Relaxed structures: Amm2 BaTiO3(010) on I4/mmm Na2HgO2(001)

3 cells of BaTiO3(010) on 6 of Na2HgO2(001), with [10-1] along [010]; the film is strained by +2.9% and −3.4% in the plane and +0.3% along its normal. The learned potential PET-MAD placed the film on the substrate, for up to three pairs of terminations. DFT then relaxed up to 6 Å on each side of the interface, with the rest of the substrate held and the rest of the film rigid, and the same atoms of each slab alone.

The interface (21 Ba, 18 Hg, 36 Na, 99 O and 21 Ti atoms), relaxed in r2SCAN+rVV10:
195
Lattice="6.698 0 0 0 10.047 0 0 0 53.76" pbc="T T F"
Na 1.682 1.675 7.284
Na 5.031 1.675 7.284
Na 1.682 5.024 7.284
Na 5.031 5.024 7.284
Na 1.682 8.373 7.284
Na 5.031 8.373 7.284
O 0.01 -0.001 7.604
O 3.359 -0.001 7.604
O 0.01 3.348 7.604
O 3.359 3.348 7.604
O 0.01 6.697 7.604
O 3.359 6.697 7.604
Hg 0.006 0.003 9.597
Hg 3.355 0.003 9.597
Hg 0.006 3.352 9.597
Hg 3.355 3.352 9.597
Hg 0.006 6.701 9.597
Hg 3.355 6.701 9.597
O 3.346 -0.001 11.579
O 6.696 -0.001 11.579
O 3.346 3.348 11.579
O 6.696 3.348 11.579
O 3.346 6.697 11.579
O 6.696 6.697 11.579
Na 1.675 1.675 11.94
Na 5.024 1.675 11.94
Na 1.675 5.024 11.94
Na 5.024 5.024 11.94
Na 1.675 8.373 11.94
Na 5.024 8.373 11.94
Na 0 0 13.866
Na 3.349 0 13.866
Na 0 3.349 13.866
Na 3.349 3.349 13.866
Na 0 6.698 13.866
Na 3.349 6.698 13.866
O 1.675 1.675 14.236
O 5.024 1.675 14.236
O 1.675 5.024 14.236
O 5.024 5.024 14.236
O 1.675 8.373 14.236
O 5.024 8.373 14.236
Hg 1.675 1.675 16.231
Hg 5.024 1.675 16.231
Hg 1.675 5.024 16.231
Hg 5.024 5.024 16.231
Hg 1.675 8.373 16.231
Hg 5.024 8.373 16.231
O 1.675 1.675 18.226
O 5.024 1.675 18.226
O 1.675 5.024 18.226
O 5.024 5.024 18.226
O 1.675 8.373 18.226
O 5.024 8.373 18.226
Na 0 0 18.596
Na 3.349 0 18.596
Na 0 3.349 18.596
Na 3.349 3.349 18.596
Na 0 6.698 18.596
Na 3.349 6.698 18.596
Na 5.024 1.676 20.545
Na 1.681 8.369 20.546
Na 5.014 8.361 20.546
Na 1.669 1.676 20.558
Na 1.671 5.023 20.572
Na 5.024 5.032 20.581
O 3.344 3.357 20.739
O 0.004 0.004 20.786
O 6.694 6.697 20.84
O 3.346 0.002 20.985
O 3.345 6.689 21.093
O 6.686 3.355 21.281
Hg 3.377 3.314 22.698
Hg 6.644 0.011 22.75
Hg 0.044 6.634 22.816
Hg 3.339 9.994 22.972
Hg 3.319 6.726 23.084
Hg 0 3.381 23.276
O 3.404 3.284 24.649
O 6.59 0.041 24.711
O 0.076 6.588 24.785
O 3.348 9.974 24.966
Na 4.96 1.668 25.122
O 3.304 6.755 25.091
Na 5.082 8.309 25.094
Na 1.723 1.585 25.179
Na 1.864 4.962 25.175
O 0.044 3.366 25.309
Na 1.471 8.495 25.341
Na 5.006 5.073 25.489
O 1.053 0.92 27.175
O 3.143 4.387 27.179
O 5.468 7.779 27.2
Ba 0.9 3.481 27.967
Ba 3.243 6.888 27.964
Ba 5.539 0.172 28.201
O 3.378 1.807 28.318
O 5.519 5.136 28.255
O 1.129 8.438 28.315
Ti 4.197 3.728 28.432
Ti 6.5 7.071 28.435
Ti 2.098 0.385 28.463
O 5.585 2.63 29.646
O 1.107 5.917 29.606
O 3.37 9.293 29.617
O 1.097 0.985 29.833
O 3.31 4.322 29.86
O 5.574 7.673 29.853
O 5.489 0.137 31.104
Ti 6.599 2.052 31.119
O 1.023 3.495 31.144
Ti 2.115 5.39 31.092
O 3.246 6.847 31.113
Ti 4.365 8.718 31.123
Ba 3.28 1.937 31.191
Ba 5.501 5.271 31.161
Ba 1.053 8.62 31.172
O 5.504 2.688 32.517
O 1.029 6.05 32.5
O 3.274 9.393 32.506
O 1.038 1.008 32.594
O 3.272 4.362 32.6
O 5.496 7.716 32.596
Ba 5.49 0.265 33.974
Ti 2.122 0.363 33.974
O 3.251 1.825 33.974
Ba 1.024 3.614 33.974
Ti 4.354 3.712 33.974
O 5.483 5.174 33.974
Ba 3.257 6.963 33.974
Ti 6.587 7.061 33.974
O 1.018 8.523 33.974
O 1.058 0.987 35.39
O 5.523 2.662 35.403
O 3.291 4.336 35.39
O 1.058 6.011 35.403
O 5.523 7.685 35.39
O 3.291 9.36 35.403
O 5.483 0.15 36.817
Ba 3.257 1.94 36.817
Ti 6.587 2.038 36.818
O 1.018 3.5 36.817
Ba 5.49 5.289 36.817
Ti 2.122 5.387 36.818
O 3.251 6.849 36.817
Ba 1.024 8.638 36.817
Ti 4.354 8.736 36.818
O 1.058 0.987 38.246
O 5.523 2.662 38.233
O 3.291 4.336 38.246
O 1.058 6.011 38.233
O 5.523 7.685 38.246
O 3.291 9.36 38.233
Ba 5.49 0.265 39.66
Ti 2.122 0.363 39.661
O 3.251 1.825 39.66
Ba 1.024 3.614 39.66
Ti 4.354 3.712 39.661
O 5.483 5.174 39.66
Ba 3.257 6.963 39.66
Ti 6.587 7.061 39.661
O 1.018 8.523 39.66
O 1.058 0.987 41.076
O 5.523 2.662 41.09
O 3.291 4.336 41.076
O 1.058 6.011 41.09
O 5.523 7.685 41.076
O 3.291 9.36 41.09
O 5.484 0.142 42.516
Ba 3.279 1.927 42.468
Ti 6.587 2.027 42.521
O 1.018 3.491 42.516
Ba 5.512 5.276 42.468
Ti 2.122 5.376 42.521
O 3.251 6.84 42.516
Ba 1.046 8.624 42.468
Ti 4.354 8.725 42.521
O 1.069 0.986 43.828
O 3.301 4.335 43.828
O 5.534 7.684 43.828
O 5.583 2.598 43.991
O 1.118 5.947 43.991
O 3.351 9.296 43.991
Ti 2.026 0.393 45.236
Ti 4.259 3.742 45.236
Ti 6.492 7.091 45.236
O 3.354 1.767 45.325
O 5.587 5.116 45.325
O 1.122 8.465 45.325
Ba 5.496 0.179 45.486
Ba 1.031 3.528 45.486
Ba 3.263 6.877 45.486
O 1 1.002 46.51
O 3.233 4.351 46.51
O 5.466 7.7 46.51

The strained slab of Amm2 BaTiO3(010) alone (21 Ba, 63 O and 21 Ti atoms), relaxed in r2SCAN+rVV10:
105
Lattice="6.698 0 0 0 10.047 0 0 0 33.6" pbc="T T F"
O 0.987 1.014 7.12
O 3.219 4.364 7.12
O 5.451 7.713 7.12
Ba 5.492 0.176 8.141
Ba 1.026 3.525 8.141
Ba 3.259 6.875 8.142
O 3.342 1.777 8.306
O 5.575 5.125 8.306
O 1.109 8.474 8.307
Ti 2.018 0.394 8.383
Ti 4.25 3.743 8.383
Ti 6.482 7.091 8.383
O 5.579 2.602 9.616
O 1.113 5.95 9.616
O 3.346 9.3 9.616
O 1.068 0.988 9.8
O 3.301 4.337 9.8
O 5.533 7.686 9.8
O 5.479 0.145 11.095
Ba 3.266 1.927 11.143
Ti 6.578 2.034 11.098
O 1.014 3.495 11.095
Ba 5.499 5.276 11.143
Ti 2.113 5.383 11.098
O 3.247 6.844 11.095
Ba 1.033 8.625 11.143
Ti 4.346 8.732 11.098
O 5.494 2.693 12.492
O 1.028 6.042 12.492
O 3.261 9.391 12.492
O 1.029 1.011 12.572
O 3.262 4.36 12.572
O 5.495 7.71 12.572
Ba 5.481 0.264 13.954
Ti 2.113 0.362 13.955
O 3.242 1.823 13.954
Ba 1.016 3.613 13.954
Ti 4.346 3.711 13.955
O 5.475 5.173 13.954
Ba 3.248 6.962 13.954
Ti 6.578 7.06 13.955
O 1.009 8.522 13.954
O 1.049 0.986 15.37
O 5.515 2.66 15.383
O 3.282 4.335 15.37
O 1.049 6.009 15.383
O 5.515 7.684 15.37
O 3.282 9.358 15.383
O 5.475 0.149 16.797
Ba 3.248 1.938 16.797
Ti 6.578 2.036 16.798
O 1.009 3.498 16.797
Ba 5.481 5.287 16.797
Ti 2.113 5.385 16.798
O 3.242 6.847 16.797
Ba 1.016 8.636 16.797
Ti 4.346 8.734 16.798
O 1.049 0.986 18.227
O 5.515 2.66 18.213
O 3.282 4.335 18.227
O 1.049 6.009 18.213
O 5.515 7.684 18.227
O 3.282 9.358 18.213
Ba 5.481 0.264 19.64
Ti 2.113 0.362 19.641
O 3.242 1.823 19.641
Ba 1.016 3.613 19.64
Ti 4.346 3.711 19.641
O 5.475 5.173 19.641
Ba 3.248 6.962 19.64
Ti 6.578 7.06 19.641
O 1.009 8.522 19.641
O 1.049 0.986 21.057
O 5.515 2.66 21.07
O 3.282 4.335 21.057
O 1.049 6.009 21.07
O 5.515 7.684 21.057
O 3.282 9.358 21.07
Ba 3.271 1.925 22.448
Ba 5.503 5.274 22.448
Ba 1.038 8.623 22.448
O 5.475 0.14 22.497
Ti 6.579 2.025 22.501
O 1.01 3.489 22.497
Ti 2.113 5.374 22.501
O 3.243 6.838 22.497
Ti 4.346 8.723 22.501
O 1.06 0.985 23.808
O 3.293 4.334 23.808
O 5.526 7.683 23.808
O 5.575 2.596 23.972
O 1.109 5.945 23.972
O 3.342 9.294 23.972
Ti 2.018 0.391 25.216
Ti 4.251 3.74 25.216
Ti 6.483 7.089 25.216
O 3.346 1.766 25.305
O 5.579 5.115 25.305
O 1.113 8.464 25.305
Ba 5.487 0.177 25.466
Ba 1.022 3.526 25.466
Ba 3.255 6.875 25.466
O 0.992 1 26.491
O 3.225 4.349 26.491
O 5.457 7.699 26.491
